Relaxed structures from a DFT study of these cases:
- a Si dangling bond (backed by three O) with added NH2 near the interface of SiO2 on the polar faces of 4H-SiC
- a Si dangling bond (backed by three O) near the interface of SiO2 on the polar faces of 4H-SiC

They can include metastable forms and reference structures, such as a clean host or a free molecule. Learned potentials proposed many of the starting structures, and made any amorphous part.

A periodic cell (C91H9NO63Si120, charge +1, net moment 1 μB), relaxed in HSE06:
284
Lattice="11.0972 0 0 -0.4268 11.089 0 -0.8096 0.6209 25.9901" pbc="T T T"
C 4.053 4.632 0.51
C 3.162 7.625 0.632
C 7.959 1.048 0.736
C 4.931 1.632 0.653
C 0.961 5.299 0.724
C 6.149 6.862 0.708
C 8.268 9.032 0.707
C 10.846 0.114 0.774
C 1.882 2.381 0.768
C 10.008 3.051 0.798
C 7.026 3.89 0.785
C 9.18 6.067 0.809
C 0.178 8.29 0.811
C 5.3 9.817 0.786
C 2.313 10.562 0.767
Si 3.623 2.897 1.237
Si 2.746 5.853 1.173
Si 5.729 5.13 1.297
Si 4.869 8.087 1.335
Si 1.891 8.821 1.348
Si 7.028 10.328 1.274
Si 1.454 0.662 1.387
Si 6.589 2.176 1.356
Si 0.6 3.578 1.391
Si 8.731 4.319 1.395
Si -0.231 6.588 1.442
Si 7.846 7.325 1.352
Si 9.975 9.502 1.381
Si 4.029 11.044 1.365
Si 9.628 1.365 1.504
C 2.746 5.842 3.126
C 6.591 2.151 3.241
C 3.617 2.897 3.166
C 5.723 5.111 3.198
C 7.872 7.319 3.235
C 4.874 8.072 3.219
C 1.902 8.805 3.236
C 7.031 10.313 3.194
C 4.032 11.036 3.245
C 1.465 0.668 3.266
C 9.599 1.388 3.339
C 0.616 3.609 3.268
C 8.732 4.357 3.267
C -0.224 6.571 3.293
C 9.996 9.521 3.263
Si 5.305 3.388 3.844
Si 2.338 4.126 3.822
Si 4.443 6.342 3.823
Si 6.586 8.573 3.835
Si 6.166 0.429 3.863
Si 3.181 1.179 3.858
Si 0.207 1.896 3.924
Si 8.294 2.633 3.892
Si 10.441 4.844 3.893
Si 7.432 5.595 3.854
Si 1.495 7.073 3.852
Si 9.577 7.806 3.889
Si 3.603 9.308 3.866
Si 0.615 10.027 3.882
Si 8.721 10.751 3.901
C 5.311 3.38 5.744
C 2.343 4.125 5.734
C 7.44 5.595 5.745
C 4.452 6.343 5.727
C 1.493 7.072 5.747
C 6.588 8.565 5.734
C 6.168 0.416 5.754
C 3.183 1.172 5.76
C 0.2 1.896 5.797
C 8.295 2.631 5.771
C 10.442 4.848 5.771
C 9.583 7.806 5.77
C 3.606 9.303 5.76
C 0.621 10.029 5.775
C 8.722 10.753 5.78
Si 1.482 0.667 6.403
Si 9.578 1.394 6.385
Si 6.584 2.135 6.377
Si 3.613 2.891 6.387
Si 0.64 3.627 6.381
Si 8.727 4.36 6.371
Si 5.728 5.109 6.359
Si 2.763 5.842 6.382
Si -0.215 6.577 6.369
Si 7.864 7.326 6.361
Si 4.884 8.065 6.37
Si 1.908 8.796 6.389
Si 10.011 9.53 6.398
Si 7.014 10.276 6.396
Si 4.037 11.025 6.391
C 8.73 4.359 8.248
C 5.724 5.114 8.241
C -0.211 6.583 8.244
C 7.86 7.335 8.235
C 1.479 0.672 8.291
C 9.575 1.392 8.257
C 6.579 2.127 8.259
C 3.613 2.887 8.284
C 0.646 3.63 8.258
C 2.76 5.843 8.278
C 4.886 8.066 8.263
C 1.908 8.798 8.278
C 10.011 9.537 8.28
C 7.013 10.281 8.286
C 4.035 11.023 8.286
Si 6.991 3.857 8.836
Si 9.165 6.116 8.824
Si 7.875 0.917 8.919
Si 4.883 1.651 8.944
Si 1.913 2.401 8.928
Si 10.042 3.106 8.851
Si 4.035 4.608 8.921
Si 1.056 5.347 8.914
Si 6.165 6.831 8.89
Si 3.191 7.565 8.919
Si 0.2 8.3 8.901
Si 8.297 9.046 8.904
Si 5.309 9.783 8.924
Si 2.334 10.522 8.917
Si -0.662 11.267 8.909
C 10.055 3.094 10.709
C 6.981 3.849 10.683
C 9.163 6.124 10.668
C 7.878 0.925 10.824
C 1.91 2.413 10.829
C 4.039 4.611 10.824
C 1.054 5.344 10.819
C 6.166 6.832 10.783
C 3.194 7.569 10.82
C 0.193 8.296 10.785
C 8.295 9.047 10.793
C 5.309 9.785 10.825
C 2.328 10.526 10.8
C -0.668 11.278 10.795
C 4.879 1.653 10.868
Si 8.727 4.361 11.091
Si 1.471 0.68 11.411
Si 5.769 5.098 11.395
Si -0.259 6.564 11.4
Si 7.88 7.303 11.391
Si 1.894 8.802 11.419
Si 10.011 9.546 11.396
Si 7.017 10.284 11.444
Si 9.585 1.43 11.461
Si 6.604 2.169 11.458
Si 3.601 2.907 11.512
Si 0.603 3.626 11.464
Si 2.765 5.848 11.463
Si 4.9 8.063 11.472
Si 4.02 11.001 11.486
C 8.745 4.335 12.812
C 1.479 0.679 13.261
C 5.823 5.082 13.268
C -0.282 6.531 13.294
C 7.904 7.268 13.28
C 1.876 8.795 13.284
C 10.018 9.558 13.257
C 7.021 10.281 13.326
C 9.586 1.453 13.426
C 6.623 2.179 13.382
C 0.566 3.626 13.406
C 2.789 5.86 13.363
C 4.923 8.054 13.408
C 4.021 10.979 13.401
C 3.586 2.925 13.47
Si 10.195 4.794 13.847
Si 7.641 5.437 13.795
Si 9.598 7.816 13.845
Si 8.357 2.883 13.878
Si 4.561 6.297 13.94
Si 1.422 7.074 13.9
Si 0.618 10.047 13.882
Si 8.731 10.777 13.928
Si 6.169 0.432 13.972
Si 3.163 1.148 13.967
Si 0.228 1.873 13.996
Si 5.356 3.42 13.976
Si 6.667 8.528 13.966
Si 3.551 9.214 14.033
Si 2.242 4.201 14.053
C 8.722 4.41 15.13
H 1.258 7.149 15.347
O 9.546 7.947 15.47
O 0.665 10.214 15.521
O 6.059 0.449 15.584
O 2.954 1.02 15.591
O 0.435 1.657 15.65
O 5.545 3.64 15.597
O 4.808 6.152 15.561
O 7.004 8.567 15.589
O 3.294 8.93 15.633
O 8.743 10.517 15.553
O 1.957 4.497 15.657
Si 8.5 9.009 16.126
Si 1.531 0.537 16.22
H 8.704 4.449 16.214
Si 5.187 4.908 16.549
Si 6.23 0.776 17.146
H 10.411 1.748 17.089
Si 2.394 5.126 17.1
O 2.465 6.739 17.088
Si 3.079 8.244 17.107
O 7.464 1.801 17.296
O 3.858 4.518 17.372
O 4.9 1.493 17.741
O 6.24 5.276 17.705
O 4.556 8.255 17.728
O 8.774 8.958 17.687
O 1.227 11.482 17.816
O 10.02 1.513 17.939
O 6.097 10.445 17.874
O 2.072 9.081 18.057
O 1.499 4.578 18.333
Si 8.622 2.159 18.365
O 8.765 3.779 18.466
Si 5.593 9.093 18.613
O 8.966 6.486 18.677
Si 8.403 7.988 18.921
Si 1.477 10.305 18.933
O 6.792 8.088 19.017
Si 4.546 2.227 19.147
O 2.976 2.588 19.28
Si 5.88 5.054 19.321
O 5.437 3.51 19.447
Si 8.733 5.071 19.445
Si 1.858 3.678 19.646
O 0.069 10.015 19.653
O 8.166 1.476 19.76
N 4.741 6.091 19.976
O 4.873 9.546 19.976
O 7.279 5.202 20.119
O 2.516 10.641 20.149
O 0.516 2.965 20.195
O 4.959 1.154 20.273
O 9.052 8.584 20.259
H 3.887 5.72 20.358
H 5.042 6.925 20.448
O 9.827 4.851 20.607
Si 4.063 10.756 20.654
Si 10.087 9.689 20.808
O 2.389 4.626 20.889
Si 8.659 1.163 21.26
Si -0.528 3.582 21.283
O 9.237 10.978 21.291
O 9.511 2.463 21.731
O 1.044 6.681 21.774
O -0.243 9.015 22.069
O 7.339 0.926 22.188
Si 1.617 5.223 22.194
O 4.517 10.666 22.208
O 0.382 4.194 22.499
Si 0.189 7.637 22.761
Si 5.617 11.52 23.05
O 9.965 6.796 23.221
O 2.515 5.472 23.518
O 5.215 1.556 23.832
O 1.142 7.922 24.046
O 8.819 4.466 24.129
O 4.133 3.699 24.244
O 9.748 2.033 24.335
O 5.062 5.998 24.32
O 3.929 8.191 24.281
O 6.671 8.245 24.3
O 2.377 10.122 24.348
O 6.163 10.652 24.29
O -0.006 11.254 24.349
O 2.62 1.591 24.383
O 8.709 10.376 24.356
Si 9.583 5.879 24.484
Si 3.673 5.168 24.61
Si 4.08 2.2 24.752
Si 5.309 7.517 24.829
Si 2.433 8.567 24.769
Si 7.309 9.676 24.838
Si 1.494 11.328 24.912
Si 9.626 11.63 24.898
Si 8.788 3.123 25.062
O -0.108 5.672 25.309
O 7.438 2.145 25.355
O 8.552 6.768 25.374
H 0.99 3.01 25.664
H 6.247 4.497 25.681
H -0.65 8.865 25.707
H 4.462 10.449 25.684
